Relaxed structures: Fd-3m MgSc2S4(110) on Fd-3m C(110)

1 cell of MgSc2S4(110) on 9 of C(110), with [1-10] along [1-10]; the film is strained by +0.4% and +0.4% in the plane and −0.4% along its normal. The learned potential PET-MAD placed the film on the substrate, for up to three pairs of terminations. DFT then relaxed up to 6 Å on each side of the interface, with the rest of the substrate held and the rest of the film rigid, and the same atoms of each slab alone.

The interface (198 C, 18 H, 10 Mg, 40 S and 20 Sc atoms), relaxed in r2SCAN+rVV10:
286
Lattice="7.5494 0 0 0 10.6764 0 0 0 48" pbc="T T F"
H 2.515 1.197 7.154
H 5.032 1.197 7.154
H 7.548 1.197 7.154
H 1.258 3.25 7.155
H 3.774 3.25 7.155
H 6.29 3.25 7.155
H 2.515 4.755 7.154
H 5.032 4.755 7.154
H 7.548 4.755 7.154
H 1.258 6.809 7.155
H 3.774 6.809 7.155
H 6.29 6.809 7.155
H 2.515 8.314 7.154
H 5.032 8.314 7.154
H 7.548 8.314 7.154
H 1.258 10.368 7.155
H 3.774 10.368 7.155
H 6.29 10.368 7.155
C 0 1.797 8.066
C 2.516 1.797 8.066
C 5.033 1.797 8.066
C 1.258 2.65 8.066
C 3.775 2.65 8.066
C 6.291 2.65 8.066
C 0 5.356 8.066
C 2.516 5.356 8.066
C 5.033 5.356 8.066
C 1.258 6.209 8.066
C 3.775 6.209 8.066
C 6.291 6.209 8.066
C 0 8.915 8.066
C 2.516 8.915 8.066
C 5.033 8.915 8.066
C 1.258 9.768 8.066
C 3.775 9.768 8.066
C 6.291 9.768 8.066
C 1.258 0.003 9.294
C 3.774 0.003 9.294
C 6.291 0.003 9.294
C 0 0.886 9.294
C 2.516 0.886 9.294
C 5.033 0.886 9.294
C 1.258 3.561 9.294
C 3.774 3.561 9.294
C 6.291 3.561 9.294
C 0 4.444 9.294
C 2.516 4.444 9.294
C 5.033 4.444 9.294
C 1.258 7.12 9.294
C 3.774 7.12 9.294
C 6.291 7.12 9.294
C 0 8.003 9.294
C 2.516 8.003 9.294
C 5.033 8.003 9.294
C 1.258 2.669 10.55
C 3.774 2.669 10.55
C 6.291 2.669 10.55
C 1.258 6.227 10.55
C 3.774 6.227 10.55
C 6.291 6.227 10.55
C 1.258 9.786 10.55
C 3.774 9.786 10.55
C 6.291 9.786 10.55
C 0 1.778 10.55
C 2.517 1.778 10.55
C 5.033 1.778 10.55
C 0 5.337 10.55
C 2.517 5.337 10.55
C 5.033 5.337 10.55
C 0 8.896 10.55
C 2.517 8.896 10.55
C 5.033 8.896 10.55
C 1.258 0 11.805
C 3.775 0 11.805
C 6.291 0 11.805
C 0 0.89 11.805
C 2.517 0.89 11.805
C 5.033 0.89 11.805
C 1.258 3.559 11.805
C 3.775 3.559 11.805
C 6.291 3.559 11.805
C 0 4.449 11.805
C 2.517 4.449 11.805
C 5.033 4.449 11.805
C 1.258 7.118 11.805
C 3.775 7.118 11.805
C 6.291 7.118 11.805
C 0 8.007 11.805
C 2.517 8.007 11.805
C 5.033 8.007 11.805
C 0 1.779 13.063
C 2.517 1.779 13.063
C 5.033 1.779 13.063
C 1.258 2.669 13.063
C 3.775 2.669 13.063
C 6.291 2.669 13.063
C 0 5.338 13.063
C 2.517 5.338 13.063
C 5.033 5.338 13.063
C 1.258 6.228 13.063
C 3.775 6.228 13.063
C 6.291 6.228 13.063
C 0 8.897 13.063
C 2.517 8.897 13.063
C 5.033 8.897 13.063
C 1.258 9.787 13.063
C 3.775 9.787 13.063
C 6.291 9.787 13.063
C 1.258 0 14.321
C 3.775 0 14.321
C 6.291 0 14.321
C 0 0.89 14.321
C 2.517 0.89 14.321
C 5.033 0.89 14.321
C 1.258 3.559 14.321
C 3.775 3.559 14.321
C 6.291 3.559 14.321
C 0 4.449 14.321
C 2.517 4.449 14.321
C 5.033 4.449 14.321
C 1.258 7.118 14.321
C 3.775 7.118 14.321
C 6.291 7.118 14.321
C 0 8.007 14.321
C 2.517 8.007 14.321
C 5.033 8.007 14.321
C 0 1.779 15.579
C 2.517 1.779 15.579
C 5.033 1.779 15.579
C 1.258 2.669 15.579
C 3.775 2.669 15.579
C 6.291 2.669 15.579
C 0 5.338 15.579
C 2.517 5.338 15.579
C 5.033 5.338 15.579
C 1.258 6.228 15.579
C 3.775 6.228 15.579
C 6.291 6.228 15.579
C 0 8.897 15.579
C 2.517 8.897 15.579
C 5.033 8.897 15.579
C 1.258 9.787 15.579
C 3.775 9.787 15.579
C 6.291 9.787 15.579
C 1.258 0 16.837
C 3.775 0 16.837
C 6.291 0 16.837
C 0 0.89 16.837
C 2.517 0.89 16.837
C 5.033 0.89 16.837
C 1.258 3.559 16.837
C 3.775 3.559 16.837
C 6.291 3.559 16.837
C 0 4.449 16.837
C 2.517 4.449 16.837
C 5.033 4.449 16.837
C 1.258 7.118 16.837
C 3.775 7.118 16.837
C 6.291 7.118 16.837
C 0 8.007 16.837
C 2.517 8.007 16.837
C 5.033 8.007 16.837
C 0.003 1.778 18.098
C 2.516 1.778 18.102
C 5.036 1.78 18.094
C 1.258 2.669 18.102
C 3.775 2.667 18.096
C 6.293 2.671 18.097
C 0.002 5.346 18.093
C 2.517 5.346 18.096
C 5.033 5.344 18.097
C 1.256 6.228 18.09
C 3.775 6.226 18.086
C 6.291 6.228 18.082
C 0.001 8.896 18.083
C 2.517 8.896 18.09
C 5.032 8.894 18.088
C 1.262 9.776 18.095
C 3.776 9.775 18.093
C 6.292 9.78 18.093
C 6.285 7.118 19.331
C 5.037 7.986 19.346
C 7.54 7.996 19.331
C 1.266 0.012 19.404
C 3.785 0.013 19.396
C 0.002 0.83 19.392
C 2.526 0.847 19.407
C 5.041 0.84 19.386
C 1.259 3.609 19.403
C 3.785 3.612 19.387
C 6.287 3.617 19.39
C 2.521 4.428 19.399
C 7.545 4.442 19.4
C 5.033 4.471 19.375
C 3.777 7.141 19.357
C 1.245 7.162 19.359
C 2.514 7.959 19.365
C 6.295 10.663 19.365
C 5.048 1.871 20.448
C 7.548 1.883 20.429
C 1.262 2.56 20.443
C 3.789 2.569 20.431
C 6.294 2.576 20.449
C 2.526 8.973 20.447
C 2.523 1.889 20.463
C 0.004 5.489 20.457
C 2.511 5.485 20.46
C 1.238 6.159 20.463
C 3.733 6.182 20.476
C 0.03 8.891 20.539
C 1.275 9.635 20.467
C 3.789 9.642 20.464
C 5.015 5.404 20.619
C 6.299 6.244 20.585
C 5.022 8.905 20.552
C 6.308 9.726 20.577
S 4.782 4.534 22.23
Sc 6.458 7.779 22.22
S 6.387 10.562 22.235
Mg 3.026 6.03 23.482
S 0.947 2.107 23.814
Mg 6.456 3.408 23.775
S 0.86 7.675 23.816
S 4.509 2.024 24.015
S 4.676 7.784 23.992
Sc 0.767 10.327 23.97
Sc 4.69 10.316 24.161
Sc 2.678 2.289 25.625
S 2.656 10.326 25.61
S 2.744 4.868 25.713
S 6.537 4.955 25.746
Sc 6.594 7.484 25.716
S 6.587 10.112 25.733
Sc 0.873 4.892 27.542
Sc 4.629 4.887 27.527
Mg 6.504 1.007 27.64
S 0.964 2.346 27.581
S 4.485 2.335 27.562
S 0.769 7.466 27.581
S 4.779 7.472 27.55
Mg 2.768 8.855 27.579
S 2.75 4.808 29.314
S 6.523 4.996 29.319
Sc 2.748 2.232 29.418
Sc 6.522 7.573 29.423
S 6.525 10.146 29.527
S 2.748 10.334 29.523
S 0.969 2.137 31.293
S 4.528 2.141 31.293
Mg 6.525 3.558 31.293
Mg 2.75 6.24 31.294
S 0.756 7.662 31.294
S 4.74 7.668 31.294
Sc 0.865 10.237 31.295
Sc 4.635 10.244 31.294
S 6.525 10.146 33.061
S 2.749 10.334 33.065
Sc 2.747 2.234 33.169
Sc 6.523 7.57 33.164
S 2.751 4.808 33.273
S 6.523 4.995 33.27
Mg 6.525 0.902 35.04
S 0.965 2.33 35.041
S 4.531 2.324 35.041
Sc 0.86 4.906 35.041
Sc 4.64 4.899 35.041
S 0.754 7.479 35.04
S 4.744 7.475 35.04
Mg 2.75 8.896 35.04
S 2.748 4.773 36.79
S 6.523 4.975 36.826
Sc 6.522 7.486 36.845
S 6.524 10.084 36.911
Sc 2.748 2.197 37.034
S 2.749 10.286 37.138
Mg 2.75 6.397 38.452
S 0.821 7.734 38.732
S 4.675 7.743 38.734
Sc 0.677 10.392 38.68
Sc 4.822 10.399 38.68
S 0.931 2.124 38.787
S 4.566 2.131 38.786
Mg 6.525 3.605 39.029
Sc 6.522 7.451 40.341
S 6.522 10.01 40.523
S 6.513 5.184 40.84

The strained slab of Fd-3m MgSc2S4(110) alone (10 Mg, 40 S and 20 Sc atoms), relaxed in r2SCAN+rVV10:
70
Lattice="7.5494 0 0 0 10.6764 0 0 0 32" pbc="T T F"
S 5.781 5.198 6.581
S 6.345 10.067 6.632
Sc 6.339 7.583 6.959
S 1.011 2.055 8.149
Mg 6.659 3.482 8.101
S 4.554 2.226 8.368
S 0.696 7.731 8.415
Sc 0.594 10.306 8.442
Mg 4.324 5.364 8.515
Sc 4.758 10.442 8.537
S 4.556 7.829 8.611
Sc 2.678 2.277 10.035
S 2.659 10.363 9.989
S 6.429 4.994 10.236
S 2.709 4.857 10.263
Sc 6.535 7.596 10.311
S 6.494 10.207 10.285
S 4.451 2.323 12.046
S 0.97 2.357 12.043
Mg 2.752 8.935 11.998
Sc 0.849 4.893 12.054
Sc 4.599 4.869 12.08
S 0.766 7.479 12.107
S 4.722 7.474 12.121
Mg 6.493 1.052 12.2
S 2.744 4.8 13.83
S 6.517 4.988 13.834
Sc 2.742 2.224 13.933
Sc 6.516 7.564 13.938
S 6.519 10.138 14.042
S 2.742 10.325 14.038
S 0.963 2.128 15.809
S 4.522 2.133 15.809
Mg 6.519 3.55 15.809
Mg 2.744 6.232 15.809
S 0.75 7.654 15.809
S 4.733 7.66 15.81
Sc 0.858 10.229 15.81
Sc 4.628 10.236 15.809
S 6.519 10.138 17.576
S 2.742 10.326 17.581
Sc 2.741 2.226 17.685
Sc 6.517 7.562 17.68
S 2.744 4.8 17.788
S 6.517 4.987 17.785
Mg 6.518 0.894 19.556
S 0.958 2.321 19.556
S 4.525 2.316 19.556
Sc 0.854 4.897 19.556
Sc 4.633 4.891 19.557
S 0.747 7.471 19.555
S 4.737 7.467 19.555
Mg 2.744 8.888 19.555
S 2.742 4.764 21.306
S 6.517 4.967 21.341
Sc 6.516 7.478 21.36
S 6.518 10.076 21.427
Sc 2.742 2.189 21.55
S 2.742 10.278 21.654
Mg 2.744 6.389 22.967
S 0.814 7.726 23.248
S 4.668 7.735 23.249
Sc 0.671 10.383 23.195
Sc 4.815 10.39 23.195
S 0.925 2.115 23.303
S 4.56 2.123 23.302
Mg 6.519 3.597 23.544
Sc 6.515 7.443 24.856
S 6.515 10.002 25.038
S 6.506 5.176 25.355
